Relaxed surfaces of ZnGa2S4 (I-4)

Miller indices refer to the conventional cell with roughly a = 5.3 Å, c = 10.4 Å. A slab's termination, or an adsorbate's site, needn't be the most stable one. Unless it was free, the lattice is the bulk crystal's, which may come from another functional.

A (102) slab (12 Ga, 24 S and 6 Zn atoms), relaxed in r2SCAN+rVV10 with the first 14 atoms held:
42
Lattice="5.277 0 0 0 14.7761 0 0 0 23.3171" pbc="T T F"
Zn 2.639 1.734 10.72
S 3.941 3.668 10.723
S 3.898 7.219 10.687
Ga 2.639 9.122 10.72
Ga 2.639 12.816 10.72
S 4.018 14.631 10.663
S 3.974 10.971 10.807
S 1.379 5.358 12.51
S 1.259 12.723 12.533
Ga 0 3.544 12.567
Zn 0 7.238 12.567
S 1.303 9.172 12.57
Ga 0 14.626 12.567
S 1.336 1.698 12.654
S 3.546 14.765 6.281
S 4.127 11.158 6.808
S 4.121 7.34 6.865
S 3.993 3.588 6.987
Ga 2.99 12.876 7.346
Ga 2.842 1.707 7.37
Zn 2.922 5.643 7.513
Ga 5.199 7.406 8.779
S 1.397 9.15 8.802
Zn 5.222 10.966 8.779
S 1.194 1.66 8.861
Ga 0.032 3.653 8.9
S 1.336 12.988 8.877
S 1.293 5.49 9.046
S 3.924 10.858 14.282
S 3.914 3.418 14.365
Ga 2.6 8.899 14.44
Zn 2.662 12.77 14.395
S 3.897 14.724 14.4
Ga 2.577 5.339 14.521
S 4.009 7.164 14.53
Ga 0.317 10.822 15.7
Zn 0.309 3.477 15.973
Ga 0.197 14.72 15.986
S 1.363 9.046 16.322
S 1.496 5.285 16.415
S 1.298 12.757 16.352
S 0.942 1.59 17.066

A (100) slab (12 Ga, 24 S and 6 Zn atoms), relaxed in r2SCAN+rVV10 with the first 18 atoms held:
42
Lattice="5.277 0 0 0 10.3414 0 0 0 29.8911" pbc="T T F"
S 3.941 6.527 12.247
S 1.259 3.815 12.324
S 1.379 8.985 12.29
S 3.974 1.356 12.367
Ga 2.639 0 13.626
Zn 2.639 5.171 13.626
Ga 0 7.756 13.626
S 1.303 1.356 14.886
S 4.018 3.815 14.929
S 1.336 6.527 15.006
S 3.898 8.985 14.962
Zn 0 0 16.265
Ga 2.639 2.585 16.265
Ga 0 5.171 16.265
S 3.941 6.527 17.524
S 3.974 1.356 17.644
S 1.259 3.815 17.601
S 1.379 8.985 17.567
S 4.01 6.36 6.818
S 1.284 9.121 6.936
Ga 5.242 7.674 8.042
Zn 2.933 5.575 8.554
Ga 2.318 9.906 8.658
S 1.316 1.365 9.579
S 4.013 3.814 9.633
S 1.252 6.563 9.691
S 4.014 8.949 9.662
Zn 5.261 0.025 11
Ga 2.647 2.596 10.986
Ga 0.015 5.169 10.977
Zn 2.654 5.196 18.891
Ga 5.268 7.767 18.905
Ga 2.624 10.34 18.914
S 1.386 1.393 20.201
S 3.901 3.778 20.229
S 1.322 6.535 20.312
S 3.903 8.985 20.258
Ga 0.321 4.736 21.233
Zn 4.982 0.404 21.337
Ga 2.673 2.503 21.849
S 1.354 3.95 22.955
S 3.906 1.19 23.074
